Relaxed point defects in BiLa3O6 (Ia-3)

Each is one defect in a periodic cell, named by the atoms that it adds and removes. Nearby atoms may have rearranged, and its site needn't be the most stable one. Unless it was free, the lattice is the bulk crystal's, which may come from another functional.

La in place of one O atom (Bi8La25O47, charge +3), loosely relaxed in r2SCAN:
80
Lattice="0 0 -11.3147 0 11.3147 0 11.3147 0 0" pbc="T T T"
La 8.505 0.307 -11.311
La 2.827 5.34 -11.236
La 0.001 8.491 -11.016
O 7.084 4.408 -10.164
O 4.363 1.186 -10.099
O 1.039 4.357 -10.143
O 4.218 9.311 -10.001
O 10.005 1.759 -9.91
O 1.809 7.181 -9.92
O 7.043 7.644 -9.896
O 9.53 9.87 -9.949
O 10.009 6.836 -9.811
O 1.273 10.173 -9.77
O 4.318 4.327 -9.525
O 7.068 1.332 -9.426
La 5.612 10.727 -8.83
La 5.962 6.011 -8.573
Bi 8.703 2.803 -8.523
La 0.23 5.675 -8.467
Bi 2.638 8.523 -8.47
La 10.987 11.286 -8.488
Bi 2.166 2.447 -8.388
La 5.301 2.703 -8.39
Bi 8.687 8.429 -8.439
O 4.182 7.155 -7.479
O 7.275 9.863 -7.451
O 9.848 4.444 -7.224
O 1.239 1.002 -6.997
O 9.524 1.448 -7.004
O 1.521 4.095 -7.005
O 1.206 7.266 -7.001
O 10.207 9.698 -6.976
O 6.491 4 -6.95
O 4.514 10.546 -6.859
O 7.162 6.941 -6.808
La 11.206 2.818 -5.859
La 5.646 8.559 -5.947
La 2.827 5.951 -5.735
La 8.534 10.948 -5.661
La 8.381 5.344 -5.594
La 2.855 0.264 -5.512
La 0.032 8.466 -5.3
La 5.723 2.877 -4.934
O 7.382 1.294 -4.421
O 3.96 4.349 -4.395
O 9.528 7.057 -4.384
O 4.315 7.404 -4.364
O 1.776 9.9 -4.379
O 10.037 4.035 -4.263
O 6.996 9.568 -4.306
O 1.238 1.746 -4.177
O 1.357 6.813 -4.065
O 4.344 1.241 -3.974
O 9.991 10.06 -3.954
O 7.055 4.3 -3.727
La 5.24 5.756 -2.861
Bi 8.572 8.464 -2.85
La 6.044 11.227 -2.865
Bi 8.646 2.784 -2.811
Bi 2.708 2.851 -2.779
La 11.012 5.667 -2.831
Bi 2.798 8.46 -2.799
La 0.352 11.297 -2.78
O 4.262 9.987 -1.783
O 1.389 4.364 -1.738
O 7.029 6.939 -1.74
O 10.021 1.165 -1.553
O 7.036 1.664 -1.452
O 4.373 4.064 -1.383
O 10.089 7.344 -1.416
O 1.269 9.622 -1.379
O 9.581 4.208 -1.283
O 3.943 6.993 -1.27
O 1.777 1.413 -1.234
O 7.281 10.015 -1.182
La 5.657 8.454 -0.448
La 0.059 2.843 -0.282
La 5.747 2.892 -0.071
La 8.493 5.982 -0.061
La 2.848 10.998 -0.014

La in place of one O atom (Bi8La25O47, charge +5), loosely relaxed in r2SCAN:
80
Lattice="0 0 -11.3147 0 11.3147 0 11.3147 0 0" pbc="T T T"
La 2.831 5.345 -11.28
La 11.265 8.453 -11.058
O 4.365 1.195 -10.129
O 6.881 4.294 -10.115
O 4.186 9.283 -9.956
O 10.154 1.715 -9.854
O 10.057 6.689 -9.885
O 1.784 7.111 -9.913
O 7.056 7.636 -9.858
O 9.551 9.825 -9.93
O 1.238 3.806 -9.785
O 1.273 10.122 -9.822
O 7.148 1.216 -9.52
O 4.183 4.393 -9.458
La 5.586 10.768 -8.821
La 5.737 2.836 -8.595
Bi 8.898 2.736 -8.475
La 5.862 6.111 -8.527
Bi 2.597 8.536 -8.519
La 11.068 11.227 -8.454
Bi 2.513 2.933 -8.379
La 0.249 5.702 -8.448
Bi 8.672 8.419 -8.421
O 7.298 9.847 -7.487
O 4.145 7.256 -7.427
O 1.387 1.296 -7.308
O 9.914 4.387 -7.297
O 9.631 1.431 -6.956
O 1.105 7.241 -6.977
O 6.48 4.043 -6.896
O 1.694 4.248 -6.914
O 10.222 9.737 -6.928
O 7.108 6.949 -6.774
O 4.602 10.781 -6.782
La 11.299 2.844 -5.876
La 5.646 8.629 -5.925
La 2.825 6.065 -5.66
La 8.376 5.33 -5.619
La 8.524 10.959 -5.641
La 2.777 0.285 -5.533
La 11.284 8.439 -5.27
La 5.683 2.875 -4.959
O 4.006 4.396 -4.463
O 7.322 1.304 -4.446
O 9.501 7.007 -4.397
O 1.776 9.889 -4.442
O 1.159 1.602 -4.288
O 10.051 4.02 -4.292
O 4.363 7.449 -4.318
O 6.965 9.635 -4.326
O 1.359 6.865 -3.952
O 9.927 10.006 -3.894
O 4.155 1.372 -3.828
O 7.065 4.268 -3.744
Bi 8.618 2.771 -2.872
Bi 2.655 2.885 -2.884
La 5.254 5.755 -2.873
La 6.015 11.216 -2.875
La 10.948 5.67 -2.807
Bi 8.521 8.438 -2.85
Bi 2.79 8.451 -2.806
La 0.314 11.246 -2.795
O 6.971 6.874 -1.661
O 4.283 10.003 -1.719
O 10.06 1.145 -1.521
O 7.037 1.638 -1.49
O 4.229 3.966 -1.505
O 1.255 4.504 -1.478
O 9.975 7.349 -1.423
O 1.257 9.595 -1.398
O 1.823 1.461 -1.326
O 9.512 4.176 -1.285
O 3.935 6.957 -1.258
O 7.294 9.987 -1.229
La 0.008 2.806 -0.363
La 5.659 8.443 -0.434
La 5.591 2.748 -0.23
La 2.837 10.981 -0.058
La 8.517 0.255 -0.008
La 8.418 5.905 -0.032

La in place of one O atom (Bi8La25O47, charge -1), loosely relaxed in r2SCAN:
80
Lattice="0 0 -11.3147 0 11.3147 0 11.3147 0 0" pbc="T T T"
La 8.496 0.267 -11.284
La 8.535 5.981 -11.293
La 2.781 10.994 -11.29
La 2.884 5.286 -11.185
La 0.025 8.417 -10.956
O 4.4 1.318 -10.537
O 0.998 4.451 -10.271
O 10.149 1.439 -10.01
O 7.275 4.297 -9.952
O 7.007 7.509 -10.035
O 4.311 9.391 -10.009
O 9.571 9.834 -10.027
O 4.605 4.489 -9.769
O 1.91 7.124 -9.846
O 7.001 1.117 -9.695
O 1.245 9.958 -9.707
O 9.994 6.901 -9.634
Bi 9.081 3.295 -8.864
La 5.402 10.877 -8.719
Bi 2.753 1.774 -8.602
La 5.861 6.124 -8.568
La 5.94 2.851 -8.497
Bi 8.647 8.49 -8.474
La 0.318 5.603 -8.425
Bi 2.614 8.552 -8.407
La 11.044 11.309 -8.435
O 4.19 7.146 -7.364
O 7.148 9.974 -7.438
O 9.839 4.595 -7.132
O 1.199 7.458 -7.011
O 10.096 9.585 -7.028
O 1.285 1.064 -6.945
O 7.265 6.999 -6.874
O 9.802 1.301 -6.814
O 6.28 4.259 -6.821
O 1.393 4.521 -6.613
O 4.413 10.23 -6.641
La 0.015 2.842 -5.898
La 5.713 8.521 -5.886
La 2.772 6.017 -5.659
La 8.525 11.043 -5.74
La 8.325 5.311 -5.597
La 2.834 0.189 -5.523
La 11.246 8.459 -5.275
La 5.55 2.908 -4.98
O 7.19 1.272 -4.571
O 9.476 7.032 -4.354
O 9.99 3.998 -4.267
O 3.871 4.377 -4.307
O 1.672 9.884 -4.348
O 4.318 7.489 -4.226
O 7.054 9.486 -4.216
O 1.228 1.733 -4.123
O 4.288 1.204 -3.983
O 1.284 6.897 -3.986
O 9.941 10.085 -3.974
O 6.942 4.297 -3.775
Bi 8.626 2.748 -2.856
La 10.959 5.622 -2.856
La 6.01 11.22 -2.915
La 5.23 5.767 -2.832
Bi 2.755 8.47 -2.772
Bi 8.535 8.505 -2.814
La 0.295 11.308 -2.771
Bi 2.653 2.815 -2.738
O 1.342 4.32 -1.811
O 4.222 10.008 -1.795
O 9.949 1.239 -1.668
O 7.049 6.918 -1.735
O 7.001 1.603 -1.562
O 4.352 4.083 -1.437
O 9.442 4.172 -1.334
O 10.131 7.198 -1.311
O 1.184 9.656 -1.333
O 7.295 9.96 -1.26
O 1.664 1.387 -1.197
O 3.918 7.014 -1.233
La 5.653 8.475 -0.452
La 5.723 2.862 -0.184
La 11.289 2.861 -0.215

La in place of one O atom (Bi8La25O47, charge +2, atomic moments summing to 0.4 μB), relaxed in r2SCAN:
80
Lattice="0 0 -11.3147 0 11.3147 0 11.3147 0 0" pbc="T T T"
La 8.468 0.315 -11.298
La 2.835 5.324 -11.273
La 0.015 8.455 -10.981
O 7.188 4.405 -10.159
O 4.135 1.346 -10.023
O 1.787 7.068 -9.962
O 7.064 7.599 -9.966
O 4.357 9.492 -10.042
O 9.554 9.891 -9.994
O 9.946 1.77 -9.9
O 1.171 4.064 -9.95
O 4.389 4.538 -9.668
O 10.021 6.84 -9.708
O 1.315 10.018 -9.662
O 6.904 1.391 -9.49
Bi 2.176 2.186 -8.963
La 6.039 6.032 -8.591
La 5.468 10.886 -8.646
Bi 8.63 2.782 -8.479
Bi 2.693 8.446 -8.474
Bi 8.66 8.46 -8.46
La 10.983 11.283 -8.505
La 5.18 2.883 -8.39
La 0.322 5.633 -8.406
O 4.256 7.026 -7.405
O 7.172 9.917 -7.438
O 9.843 4.402 -7.314
O 1.265 1.061 -7.13
O 9.528 1.406 -7.003
O 1.244 7.419 -7.044
O 10.144 9.673 -6.995
O 6.544 4.021 -6.935
O 4.193 10.143 -6.852
O 7.28 6.974 -6.843
O 1.406 4.431 -6.646
La 11.302 2.831 -5.926
La 5.66 8.495 -5.931
La 2.82 5.979 -5.675
La 8.512 10.956 -5.668
La 2.835 0.285 -5.566
La 8.419 5.31 -5.634
La 0.017 8.488 -5.293
La 5.721 2.853 -4.945
O 7.413 1.314 -4.37
O 4.054 4.391 -4.412
O 9.562 7.026 -4.405
O 1.761 9.923 -4.37
O 10.025 3.961 -4.271
O 6.99 9.576 -4.296
O 1.237 1.693 -4.217
O 4.353 7.456 -4.249
O 1.36 6.896 -3.981
O 9.986 10.068 -3.983
O 4.293 1.255 -3.929
O 7.105 4.322 -3.739
La 10.998 5.643 -2.857
La 6.033 11.228 -2.855
Bi 2.712 2.836 -2.817
Bi 8.63 2.806 -2.834
La 5.282 5.747 -2.827
Bi 2.813 8.458 -2.818
Bi 8.557 8.466 -2.848
La 0.342 11.283 -2.793
O 4.274 10.019 -1.752
O 1.347 4.372 -1.675
O 7.071 6.943 -1.747
O 10.022 1.143 -1.525
O 6.988 1.637 -1.429
O 4.372 4.013 -1.422
O 10.113 7.328 -1.408
O 1.808 1.412 -1.31
O 9.604 4.228 -1.271
O 1.237 9.656 -1.33
O 3.967 6.996 -1.244
O 7.345 9.985 -1.244
La 5.678 8.482 -0.44
La 0.022 2.799 -0.315
La 5.799 2.941 -0.041
La 8.528 6.002 -0.043
La 2.808 10.95 -0.014

La in place of one O atom (Bi8La25O47, charge +4, atomic moments summing to 0.6 μB), loosely relaxed in r2SCAN:
80
Lattice="0 0 -11.3147 0 11.3147 0 11.3147 0 0" pbc="T T T"
La 8.522 0.28 -11.306
La 2.809 5.347 -11.263
La 11.28 8.469 -11.046
O 4.402 1.151 -10.123
O 6.895 4.341 -10.115
O 4.195 9.274 -9.974
O 1.166 4.106 -9.937
O 10.026 6.74 -9.873
O 1.787 7.151 -9.912
O 7.044 7.635 -9.869
O 9.547 9.84 -9.933
O 10.165 1.748 -9.844
O 1.273 10.145 -9.81
O 7.153 1.232 -9.486
O 4.175 4.269 -9.487
La 5.592 10.733 -8.826
Bi 2.405 2.767 -8.487
La 5.652 2.79 -8.511
Bi 8.863 2.757 -8.481
La 0.245 5.703 -8.462
La 5.884 6.072 -8.542
Bi 2.61 8.54 -8.495
Bi 8.673 8.42 -8.428
La 11.064 11.24 -8.444
O 4.148 7.211 -7.456
O 7.294 9.843 -7.47
O 9.898 4.394 -7.281
O 1.349 1.163 -7.149
O 9.593 1.435 -6.961
O 1.646 4.178 -7
O 1.154 7.264 -6.981
O 6.496 4.065 -6.893
O 10.216 9.713 -6.945
O 7.132 6.941 -6.807
O 4.557 10.627 -6.807
La 11.302 2.822 -5.882
La 5.645 8.59 -5.931
La 2.824 6.015 -5.7
La 8.381 5.329 -5.615
La 8.518 10.944 -5.644
La 2.816 0.289 -5.53
La 0 8.459 -5.277
La 5.666 2.886 -4.946
O 7.289 1.28 -4.47
O 3.98 4.398 -4.417
O 9.498 7.041 -4.393
O 1.777 9.899 -4.413
O 10.06 4.041 -4.299
O 4.339 7.427 -4.333
O 6.962 9.606 -4.308
O 1.184 1.652 -4.232
O 1.35 6.841 -4.004
O 9.95 10.035 -3.911
O 4.208 1.349 -3.826
O 7.071 4.278 -3.738
Bi 8.627 2.775 -2.859
La 5.247 5.756 -2.861
La 6.023 11.229 -2.863
Bi 2.673 2.88 -2.842
La 10.961 5.677 -2.822
Bi 8.541 8.45 -2.847
Bi 2.79 8.45 -2.811
La 0.329 11.269 -2.787
O 4.27 9.989 -1.754
O 6.995 6.904 -1.687
O 1.293 4.479 -1.573
O 10.056 1.154 -1.515
O 7.055 1.674 -1.482
O 4.271 3.995 -1.459
O 10.009 7.35 -1.422
O 1.259 9.607 -1.389
O 1.822 1.459 -1.272
O 9.5 4.178 -1.3
O 3.946 6.975 -1.265
O 7.285 10.016 -1.196
La 5.655 8.454 -0.444
La 0.031 2.847 -0.35
La 5.625 2.788 -0.166
La 8.429 5.932 -0.036
La 2.848 10.977 -0.04

La in place of one O atom (Bi8La25O47, charge -2, atomic moments summing to 0.4 μB), loosely relaxed in r2SCAN:
80
Lattice="0 0 -11.3147 0 11.3147 0 11.3147 0 0" pbc="T T T"
La 8.496 0.267 -11.281
La 8.548 5.98 -11.283
La 2.787 11.003 -11.279
La 2.869 5.303 -11.211
La 0.023 8.426 -10.953
O 4.364 1.372 -10.547
O 0.988 4.448 -10.282
O 10.142 1.435 -10.014
O 7.004 7.499 -10.021
O 4.338 9.442 -9.991
O 9.575 9.836 -10.015
O 7.265 4.321 -9.946
O 1.882 7.119 -9.876
O 6.99 1.133 -9.753
O 4.536 4.539 -9.775
O 1.25 9.95 -9.692
O 9.999 6.903 -9.634
Bi 9.044 3.28 -8.879
La 5.378 10.956 -8.67
Bi 2.702 1.75 -8.647
La 5.867 6.051 -8.56
La 5.841 2.792 -8.488
Bi 8.616 8.482 -8.461
La 0.315 5.592 -8.44
Bi 2.641 8.531 -8.409
La 11.035 11.308 -8.435
O 4.179 7.081 -7.355
O 7.108 9.961 -7.447
O 9.844 4.563 -7.154
O 1.197 7.462 -7.011
O 10.065 9.585 -7.013
O 1.271 1.028 -6.935
O 6.278 4.269 -6.856
O 7.288 7.019 -6.877
O 9.802 1.278 -6.792
O 4.259 10.082 -6.734
O 1.372 4.532 -6.601
La 0.014 2.827 -5.906
La 5.693 8.505 -5.918
La 8.486 11.062 -5.748
La 2.874 0.218 -5.56
La 8.33 5.304 -5.621
La 2.769 6.001 -5.649
La 11.256 8.478 -5.275
La 5.619 2.869 -4.997
O 7.347 1.328 -4.392
O 9.512 7.013 -4.383
O 1.681 9.924 -4.364
O 9.991 3.96 -4.256
O 3.879 4.339 -4.322
O 4.332 7.467 -4.24
O 7.003 9.536 -4.245
O 1.269 1.738 -4.137
O 4.344 1.179 -3.989
O 1.295 6.919 -3.954
O 9.927 10.071 -3.952
O 6.969 4.364 -3.813
La 10.952 5.606 -2.852
La 6.032 11.233 -2.86
La 0.312 0.007 -2.787
Bi 8.604 2.764 -2.82
La 5.238 5.763 -2.835
Bi 2.773 8.489 -2.784
Bi 8.517 8.49 -2.839
Bi 2.701 2.813 -2.741
O 1.362 4.311 -1.83
O 4.243 10.022 -1.76
O 9.949 1.248 -1.692
O 7.033 6.9 -1.706
O 6.995 1.602 -1.494
O 4.371 4.095 -1.444
O 10.102 7.259 -1.351
O 9.528 4.223 -1.281
O 1.202 9.651 -1.347
O 7.329 9.92 -1.265
O 1.663 1.368 -1.212
O 3.908 7.043 -1.249
La 5.651 8.467 -0.424
La 11.305 2.851 -0.21
La 5.745 2.91 -0.127

Bi in place of one O atom (Bi9La24O47, charge +1), loosely relaxed in r2SCAN:
80
Lattice="0 0 -11.3147 0 11.3147 0 11.3147 0 0" pbc="T T T"
La 2.854 11.014 -11.288
La 5.767 2.92 -11.071
La 0.026 8.506 -11.02
O 4.968 5.346 -10.577
O 1.217 4.246 -10.047
O 7.619 4.225 -9.971
O 9.657 9.919 -10.022
O 4.172 1.313 -9.945
O 1.785 7.162 -9.907
O 7.101 7.63 -9.876
O 4.234 9.34 -9.875
O 7.087 1.076 -9.832
O 9.998 1.858 -9.826
O 10.057 6.866 -9.827
O 1.296 10.149 -9.752
La 5.541 10.949 -8.721
Bi 2.201 2.656 -8.595
La 5.99 5.854 -8.591
Bi 8.48 2.729 -8.522
La 0.204 5.67 -8.458
Bi 2.711 8.516 -8.452
La 10.95 11.275 -8.451
Bi 8.601 8.419 -8.428
Bi 5.053 2.75 -7.965
O 4.166 7.014 -7.512
O 7.237 9.94 -7.457
O 9.736 4.327 -7.391
O 1.359 1.136 -7.206
O 1.54 4.112 -7.053
O 9.664 1.298 -6.85
O 7.375 7.036 -6.926
O 1.148 7.113 -6.878
O 10.21 9.712 -6.907
O 4.267 10.202 -6.862
O 6.281 4.244 -6.677
La 5.67 8.489 -5.996
La 11.199 2.765 -5.895
La 2.88 5.893 -5.726
La 2.815 0.278 -5.573
La 8.373 5.313 -5.611
La 8.522 10.951 -5.618
La 11.312 8.444 -5.291
La 5.701 2.843 -4.84
O 9.62 6.96 -4.458
O 4.51 7.124 -4.472
O 1.593 9.99 -4.492
O 7.483 1.371 -4.314
O 1.105 1.576 -4.272
O 10.063 4.061 -4.318
O 3.811 4.222 -4.287
O 6.85 9.663 -4.338
O 4.328 1.133 -3.974
O 1.507 6.991 -3.853
O 9.863 9.965 -3.804
O 7.054 4.392 -3.739
La 10.981 5.685 -2.855
Bi 8.46 8.437 -2.858
Bi 2.852 8.533 -2.933
Bi 8.575 2.795 -2.771
La 5.234 5.668 -2.777
La 6.035 11.243 -2.773
La 0.325 11.282 -2.795
Bi 2.727 2.856 -2.735
O 1.375 4.363 -1.756
O 9.997 1.276 -1.634
O 6.905 6.841 -1.608
O 3.774 7.13 -1.46
O 10.003 7.433 -1.456
O 1.419 9.485 -1.479
O 4.446 10.151 -1.454
O 7.002 1.769 -1.417
O 4.277 3.765 -1.436
O 9.681 4.342 -1.273
O 7.418 9.849 -1.285
O 1.616 1.335 -1.146
La 11.302 2.881 -0.319
La 5.613 8.372 -0.337
La 8.537 0.245 -0.053
La 2.853 5.472 -0.025
La 8.493 6.001 -0.035

Bi in place of one O atom (Bi9La24O47, charge +3), relaxed in r2SCAN:
80
Lattice="0 0 -11.3147 0 11.3147 0 11.3147 0 0" pbc="T T T"
La 2.867 5.312 -11.265
La 2.847 10.986 -11.295
La 5.834 2.79 -11.111
La 0.026 8.483 -11.031
O 7.317 4.334 -10.071
O 1.135 4.218 -10.021
O 9.606 9.873 -10.012
O 7.123 1.022 -9.891
O 4.159 1.301 -9.864
O 10.038 1.845 -9.861
O 1.827 7.129 -9.919
O 7.049 7.601 -9.92
O 4.273 9.366 -9.947
O 10.041 6.856 -9.811
O 1.294 10.134 -9.745
O 4.389 4.231 -9.461
La 5.609 10.888 -8.779
Bi 2.099 2.654 -8.567
Bi 8.561 2.717 -8.521
La 0.207 5.703 -8.454
La 6.013 5.908 -8.545
Bi 8.624 8.426 -8.458
Bi 2.7 8.499 -8.487
La 10.941 11.25 -8.484
Bi 4.984 2.69 -8.064
O 4.203 7.09 -7.475
O 9.75 4.321 -7.396
O 7.264 9.921 -7.45
O 1.276 1.132 -7.149
O 9.567 1.365 -6.959
O 1.516 4.125 -7.034
O 1.206 7.222 -6.961
O 10.198 9.683 -6.959
O 6.263 4.202 -6.878
O 7.288 7.004 -6.894
O 4.394 10.42 -6.827
La 5.658 8.553 -5.985
La 11.185 2.786 -5.893
La 2.858 5.963 -5.706
La 2.825 0.3 -5.56
La 8.399 5.353 -5.627
La 8.535 10.939 -5.634
La 0.041 8.47 -5.293
La 5.714 2.912 -4.928
O 9.636 6.989 -4.485
O 7.444 1.379 -4.4
O 4.391 7.337 -4.366
O 1.748 9.969 -4.409
O 10.043 4.038 -4.321
O 3.855 4.291 -4.28
O 6.93 9.64 -4.349
O 1.266 1.769 -4.183
O 4.336 1.234 -4.03
O 1.439 6.911 -3.964
O 9.955 10.012 -3.864
O 7.028 4.423 -3.827
La 11 5.679 -2.875
Bi 8.516 8.455 -2.881
La 6.034 11.261 -2.873
Bi 8.577 2.808 -2.799
La 5.244 5.72 -2.78
Bi 2.846 8.486 -2.842
La 0.381 11.303 -2.787
Bi 2.774 2.847 -2.743
O 10.02 1.302 -1.716
O 1.431 4.398 -1.699
O 6.965 6.897 -1.653
O 4.338 10.081 -1.669
O 7.01 1.683 -1.477
O 10.055 7.407 -1.468
O 1.333 9.604 -1.394
O 4.433 4.027 -1.252
O 9.648 4.307 -1.302
O 3.889 7.037 -1.256
O 7.407 9.908 -1.341
O 1.678 1.375 -1.16
La 11.299 2.886 -0.361
La 5.671 8.479 -0.419
La 8.577 0.231 -0.12
La 8.497 6.007 -0.053

Bi in place of one O atom (Bi9La24O47, charge +5), loosely relaxed in r2SCAN:
80
Lattice="0 0 -11.3147 0 11.3147 0 11.3147 0 0" pbc="T T T"
La 2.843 10.943 -11.306
La 5.713 2.909 -11.215
La 11.285 8.516 -11.024
O 6.989 4.583 -10.297
O 1.736 7.084 -9.956
O 4.135 9.211 -10.023
O 4.439 1.094 -9.915
O 10.015 1.686 -9.942
O 1.14 4.026 -9.944
O 9.462 9.856 -9.906
O 9.991 6.851 -9.79
O 6.936 7.793 -9.754
O 1.235 10.152 -9.768
O 7.003 1.504 -9.212
O 4.397 3.906 -9.144
La 5.654 10.464 -8.847
Bi 2.261 2.833 -8.561
Bi 8.739 2.904 -8.485
La 5.956 5.82 -8.503
Bi 2.648 8.456 -8.494
La 10.946 11.285 -8.467
La 0.213 5.746 -8.442
Bi 8.651 8.395 -8.436
Bi 5.311 2.243 -8.124
O 4.147 7.054 -7.499
O 7.279 9.847 -7.364
O 1.283 1.256 -7.228
O 6.698 3.714 -7.165
O 9.959 4.478 -7.163
O 9.5 1.534 -6.995
O 1.701 4.18 -7.025
O 1.153 7.23 -6.951
O 4.354 10.299 -7.005
O 10.202 9.795 -6.897
O 7.099 6.801 -6.759
La 11.255 2.832 -5.874
La 5.673 8.492 -5.93
La 2.831 6.005 -5.669
La 2.817 0.251 -5.632
La 8.454 5.337 -5.557
La 8.511 10.984 -5.626
La 11.305 8.484 -5.29
La 5.748 2.876 -4.986
O 1.723 9.982 -4.467
O 3.963 4.294 -4.395
O 9.622 6.979 -4.438
O 4.371 7.34 -4.352
O 7.456 1.408 -4.289
O 6.915 9.677 -4.328
O 1.291 1.728 -4.219
O 10.021 3.906 -4.183
O 4.334 1.212 -4.109
O 1.414 6.934 -3.906
O 9.932 10.035 -3.885
O 7.031 4.352 -3.789
Bi 2.81 8.485 -2.861
Bi 8.502 8.501 -2.862
Bi 2.738 2.789 -2.81
Bi 8.547 2.833 -2.774
La 5.236 5.71 -2.826
La 10.97 5.696 -2.824
La 0.362 11.267 -2.808
La 6.02 11.261 -2.819
O 1.377 4.38 -1.705
O 6.947 6.921 -1.709
O 9.982 1.176 -1.617
O 4.345 10.069 -1.635
O 10.039 7.438 -1.452
O 1.307 9.59 -1.408
O 6.95 1.588 -1.288
O 4.321 4.075 -1.274
O 3.827 7.02 -1.319
O 7.411 9.916 -1.27
O 1.754 1.389 -1.232
O 9.653 4.324 -1.208
La 5.637 8.434 -0.463
La 11.268 2.807 -0.393
La 2.739 5.377 -0.094
La 8.459 6.041 -0.077
La 8.524 0.281 -0.045

Bi in place of one O atom (Bi9La24O47, charge -1), loosely relaxed in r2SCAN:
80
Lattice="0 0 -11.3147 0 11.3147 0 11.3147 0 0" pbc="T T T"
La 8.512 0.301 -11.272
La 2.896 5.449 -11.293
La 8.463 5.976 -11.302
La 5.711 2.889 -10.966
La 11.299 8.485 -10.977
O 4.306 1.075 -10.515
O 5.011 5.425 -10.524
O 1.233 4.233 -10.088
O 9.588 9.875 -9.992
O 10.01 1.707 -9.903
O 1.785 7.167 -9.91
O 7.08 7.541 -9.854
O 4.225 9.348 -9.856
O 7.585 4.268 -9.845
O 10.04 6.838 -9.801
O 7.057 1.138 -9.745
O 1.263 10.11 -9.711
Bi 1.966 2.444 -8.714
La 5.421 11.166 -8.729
La 0.23 5.633 -8.474
La 6.025 5.753 -8.491
Bi 8.534 8.444 -8.413
Bi 2.724 8.535 -8.447
La 10.89 11.284 -8.442
Bi 8.393 2.85 -8.335
Bi 4.546 2.961 -7.755
O 4.174 7.018 -7.477
O 7.145 9.969 -7.505
O 9.828 4.34 -7.371
O 1.43 3.971 -7.154
O 1.258 1.016 -7.1
O 1.133 7.042 -6.853
O 10.133 9.64 -6.898
O 4.193 10.207 -6.868
O 9.629 1.274 -6.759
O 7.027 3.965 -6.784
O 7.314 7.046 -6.848
La 5.613 8.511 -6.011
La 11.197 2.742 -5.862
La 2.886 5.808 -5.76
La 2.847 0.345 -5.565
La 8.484 5.363 -5.576
La 8.486 10.907 -5.6
La 0.036 8.443 -5.287
La 5.815 2.856 -4.947
O 4.479 7.088 -4.496
O 1.607 10.011 -4.5
O 7.489 1.324 -4.257
O 10.155 4.128 -4.285
O 9.632 7.066 -4.318
O 6.82 9.644 -4.3
O 1.182 1.635 -4.217
O 3.844 4.205 -4.221
O 4.431 1.171 -3.987
O 1.478 6.907 -3.907
O 7.038 4.47 -3.824
O 9.872 9.986 -3.823
Bi 2.86 8.488 -2.938
La 5.246 5.662 -2.784
La 11.03 5.676 -2.795
Bi 8.489 8.434 -2.806
La 0.325 11.284 -2.824
Bi 2.817 2.849 -2.696
Bi 8.576 2.77 -2.697
La 6.027 11.249 -2.719
O 1.417 4.323 -1.758
O 9.94 1.269 -1.694
O 6.932 6.868 -1.615
O 4.358 9.98 -1.633
O 3.768 7.098 -1.452
O 1.335 9.399 -1.524
O 7.033 1.835 -1.363
O 4.315 3.836 -1.378
O 9.981 7.409 -1.39
O 9.663 4.302 -1.218
O 7.316 9.899 -1.159
O 1.536 1.244 -1.149
La 11.304 2.808 -0.281
La 5.616 8.347 -0.285
La 2.817 10.901 -0.062

Bi in place of one O atom (Bi9La24O47, charge +2, atomic moments summing to 0.8 μB), loosely relaxed in r2SCAN:
80
Lattice="0 0 -11.3147 0 11.3147 0 11.3147 0 0" pbc="T T T"
La 2.82 5.381 -11.295
La 2.841 10.992 -11.286
La 5.722 2.809 -11.04
La 0.005 8.498 -11.04
O 1.092 4.25 -10.048
O 7.319 4.32 -10.049
O 9.6 9.884 -9.994
O 7.107 1.018 -9.877
O 4.177 1.225 -9.853
O 10.022 1.835 -9.868
O 1.781 7.157 -9.909
O 7.041 7.599 -9.867
O 4.223 9.308 -9.934
O 10.035 6.866 -9.831
O 1.264 10.148 -9.785
O 4.29 4.487 -9.749
La 5.594 10.842 -8.782
Bi 2.312 2.791 -8.599
La 5.939 5.821 -8.559
Bi 8.553 2.703 -8.522
La 0.201 5.712 -8.456
Bi 2.695 8.505 -8.465
La 10.97 11.272 -8.479
Bi 8.606 8.398 -8.439
Bi 5.169 2.563 -7.886
O 4.169 7.072 -7.483
O 9.754 4.32 -7.416
O 7.269 9.907 -7.442
O 1.374 1.219 -7.28
O 1.581 4.182 -7.052
O 9.608 1.375 -6.946
O 7.294 6.978 -6.912
O 1.174 7.191 -6.907
O 10.228 9.74 -6.917
O 4.337 10.285 -6.876
O 6.279 4.195 -6.769
La 5.669 8.512 -5.986
La 11.241 2.801 -5.931
La 2.855 5.952 -5.703
La 2.846 0.31 -5.623
La 8.403 5.33 -5.624
La 8.527 10.967 -5.638
La 0.033 8.483 -5.287
La 5.715 2.901 -4.814
O 9.641 6.985 -4.485
O 1.705 10.004 -4.462
O 7.484 1.388 -4.353
O 4.435 7.262 -4.41
O 6.913 9.666 -4.362
O 1.23 1.701 -4.256
O 10.087 4.05 -4.343
O 3.812 4.277 -4.271
O 4.353 1.167 -4.043
O 1.472 6.972 -3.883
O 7.074 4.455 -3.785
O 9.913 9.991 -3.822
La 10.991 5.68 -2.872
Bi 8.516 8.446 -2.887
Bi 2.848 8.515 -2.865
La 0.385 0.003 -2.812
Bi 8.58 2.796 -2.778
La 5.247 5.723 -2.79
La 6.044 11.256 -2.842
Bi 2.774 2.874 -2.73
O 1.4 4.354 -1.762
O 10.015 1.289 -1.701
O 6.922 6.856 -1.575
O 4.394 10.137 -1.571
O 6.998 1.736 -1.455
O 10.02 7.423 -1.48
O 1.366 9.546 -1.451
O 4.37 3.963 -1.355
O 9.674 4.32 -1.284
O 3.873 7.089 -1.323
O 7.429 9.888 -1.33
O 1.657 1.352 -1.154
La 5.669 8.475 -0.397
La 11.308 2.874 -0.35
La 8.564 0.244 -0.098
La 8.497 5.983 -0.039
